Relaxed surfaces of LiBSi (P-6m2)

Miller indices refer to the conventional cell with roughly a = 3.6 Å, c = 5.5 Å. A slab's termination, or an adsorbate's site, needn't be the most stable one. Unless it was free, the lattice is the bulk crystal's, which may come from another functional.

A (0001) slab (6 B, 6 Li and 6 Si atoms), relaxed in r2SCAN with the first 9 atoms held:
18
Lattice="3.5163 0 0 -1.7582 3.0452 0 0 0 30.7604" pbc="T T F"
Si 1.758 1.015 11.295
B 0 2.03 11.921
Li 0 0 12.935
B 0 2.03 13.948
Si 1.758 1.015 14.574
Li 0 0 15.887
Si 1.758 1.015 17.199
B 0 2.03 17.826
Li 0 0 18.839
Li 0 0 6.63
B 0 2.03 7.944
Si 1.758 1.015 8.262
Li 0 0 9.745
B 0 2.03 19.985
Si 1.758 1.015 20.478
Li 0 0 22.242
B 0 2.03 23.812
Si 1.758 1.015 23.855

A (0001) slab (12 B, 12 Li and 12 Si atoms), relaxed in r2SCAN:
36
Lattice="3.5163 0 0 0 6.0905 0 0 0 31.7736" pbc="T T F"
Li 0 1.081 7.166
Si 0 4.691 7.826
B 1.758 5.752 8.044
Si 1.758 1.595 9.017
B 0 2.797 8.993
Li 1.758 4.049 9.494
Li 0 5.892 9.983
Si 0 3.488 11.16
Si 1.758 0.748 11.347
B 1.758 4.655 11.724
B 0 1.617 12.092
Li 0 5.616 12.842
Li 1.758 2.692 12.945
B 1.758 4.672 13.919
B 0 1.617 13.976
Si 1.758 0.6 14.578
Si 0 3.661 14.558
Li 1.758 2.637 15.849
Li 0 5.682 15.925
Si 1.758 0.615 17.215
Si 0 3.645 17.196
B 1.758 4.662 17.798
B 0 1.627 17.854
Li 0 5.738 18.828
Li 1.758 2.57 18.931
B 1.758 4.663 19.681
B 0 1.61 20.05
Si 0 3.794 20.427
Si 1.758 0.443 20.614
Li 1.758 2.847 21.791
Li 0 1.004 22.279
Si 0 4.64 22.757
B 1.758 5.842 22.78
B 0 2.706 23.73
Si 1.758 1.646 23.948
Li 1.758 4.127 24.608
